Relaxed crystal structures

LuCo3Be2 (P6/mmm), relaxed in PBEsol:
{"group": "P6/mmm", "cell": {"a": 4.829, "c": 3.428}, "sites": [["Lu", "1a", 0, 0, 0], ["Co", "3g", 0.5, 0, 0.5], ["Be", "2c", "1/3", "2/3", 0]]}

La11Ru4Cd9 (Cmmm), relaxed in r2SCAN:
{"group": "Cmmm", "cell": {"a": 14.922, "b": 22.383, "c": 3.906}, "sites": [["La", "2a", 0, 0, 0], ["La", "4g", 0.3131, 0, 0], ["La", "4i", 0, 0.1605, 0], ["La", "4i", 0, 0.375, 0], ["La", "8p", 0.2459, 0.3348, 0], ["Ru", "8q", 0.1528, 0.3947, 0.5], ["Cd", "2c", 0.5, 0, 0.5], ["Cd", "8q", 0.1013, 0.2626, 0.5], ["Cd", "8q", 0.1486, 0.0687, 0.5]]}

Ti4NbCo5 (P4/mmm), relaxed in r2SCAN:
{"group": "P4/mmm", "cell": {"a": 3.005, "c": 15.066}, "sites": [["Ti", "2g", 0, 0, 0.203], ["Ti", "2g", 0, 0, 0.401], ["Nb", "1a", 0, 0, 0], ["Co", "1d", 0.5, 0.5, 0.5], ["Co", "2h", 0.5, 0.5, 0.1074], ["Co", "2h", 0.5, 0.5, 0.3026]]}
